Relaxed structures from a DFT study of the reaction RuCp2* → Ru(Cp)* + (Cp)* on Ru(0001) precovered with 10.1 H per nm²

They can include metastable forms and reference structures, such as a clean host or a free molecule. Learned potentials proposed many of the starting structures, and made any amorphous part.

A slab (H16Ru100), relaxed in rev-vdW-DF2 with the first 50 atoms held:
116
Lattice="13.5531 0 0 -6.7765 11.7373 0 0 0 27.5" pbc="T T F"
Ru 0 1.565 6
Ru 2.711 1.565 6
Ru 5.421 1.565 6
Ru 8.132 1.565 6
Ru 10.842 1.565 6
Ru -1.355 3.912 6
Ru 1.355 3.912 6
Ru 4.066 3.912 6
Ru 6.777 3.912 6
Ru 9.487 3.912 6
Ru -2.711 6.26 6
Ru 0 6.26 6
Ru 2.711 6.26 6
Ru 5.421 6.26 6
Ru 8.132 6.26 6
Ru -4.066 8.607 6
Ru -1.355 8.607 6
Ru 1.355 8.607 6
Ru 4.066 8.607 6
Ru 6.776 8.607 6
Ru -5.421 10.955 6
Ru -2.711 10.955 6
Ru 0 10.955 6
Ru 2.711 10.955 6
Ru 5.421 10.955 6
Ru 1.355 0.782 8.138
Ru 4.066 0.782 8.138
Ru 6.777 0.782 8.138
Ru 9.487 0.782 8.138
Ru 12.198 0.782 8.138
Ru 0 3.13 8.138
Ru 2.711 3.13 8.138
Ru 5.421 3.13 8.138
Ru 8.132 3.13 8.138
Ru 10.843 3.13 8.138
Ru -1.355 5.477 8.138
Ru 1.355 5.477 8.138
Ru 4.066 5.477 8.138
Ru 6.777 5.477 8.138
Ru 9.487 5.477 8.138
Ru -2.711 7.825 8.138
Ru 0 7.825 8.138
Ru 2.711 7.825 8.138
Ru 5.421 7.825 8.138
Ru 8.132 7.825 8.138
Ru -4.066 10.172 8.138
Ru -1.355 10.172 8.138
Ru 1.355 10.172 8.138
Ru 4.066 10.172 8.138
Ru 6.777 10.172 8.138
Ru -0.004 10.953 10.248
Ru 0.001 1.561 10.271
Ru 2.715 1.568 10.255
Ru 5.424 1.565 10.263
Ru 8.13 1.565 10.268
Ru 10.844 1.565 10.272
Ru -1.355 3.914 10.268
Ru 1.357 3.912 10.265
Ru 4.068 3.913 10.261
Ru 6.775 3.916 10.265
Ru 9.487 3.912 10.257
Ru -2.718 6.261 10.26
Ru -0.001 6.259 10.264
Ru 2.714 6.259 10.266
Ru 5.425 6.256 10.263
Ru 8.136 6.259 10.257
Ru -4.067 8.607 10.266
Ru -1.358 8.609 10.259
Ru 1.357 8.608 10.264
Ru 4.07 8.605 10.268
Ru 6.777 8.603 10.255
Ru -2.709 10.95 10.259
Ru -5.418 10.95 10.257
Ru 2.712 10.953 10.271
Ru 5.424 10.954 10.269
Ru 6.797 0.748 12.339
Ru -1.386 5.484 12.341
Ru 6.813 5.498 12.346
Ru 9.488 5.483 12.321
Ru -2.729 7.799 12.347
Ru 8.147 7.817 12.32
Ru -4.082 10.167 12.348
Ru 1.333 10.198 12.337
Ru 1.363 0.766 12.358
Ru 4.064 0.764 12.361
Ru 9.468 0.772 12.368
Ru 12.196 0.78 12.394
Ru -0.02 3.138 12.396
Ru 2.711 3.103 12.384
Ru 5.44 3.114 12.392
Ru 8.145 3.136 12.362
Ru 10.829 3.16 12.365
Ru 1.332 5.492 12.389
Ru 4.089 5.489 12.393
Ru -0.011 7.829 12.359
Ru 2.688 7.836 12.393
Ru 5.455 7.82 12.365
Ru 6.812 10.147 12.361
Ru -1.341 10.18 12.38
Ru 4.052 10.183 12.396
H 1.364 2.337 13.419
H 4.07 2.33 13.431
H 6.779 2.344 13.416
H -1.363 2.37 13.426
H 9.469 2.392 13.429
H -0.025 4.703 13.428
H 2.712 4.69 13.396
H 5.448 4.699 13.411
H 4.084 7.042 13.414
H 1.338 7.051 13.444
H -1.359 8.602 13.418
H 2.687 9.402 13.424
H 5.467 9.366 13.416
H -2.699 10.952 13.431
H -6.731 11.707 13.419
H 4.049 11.73 13.439
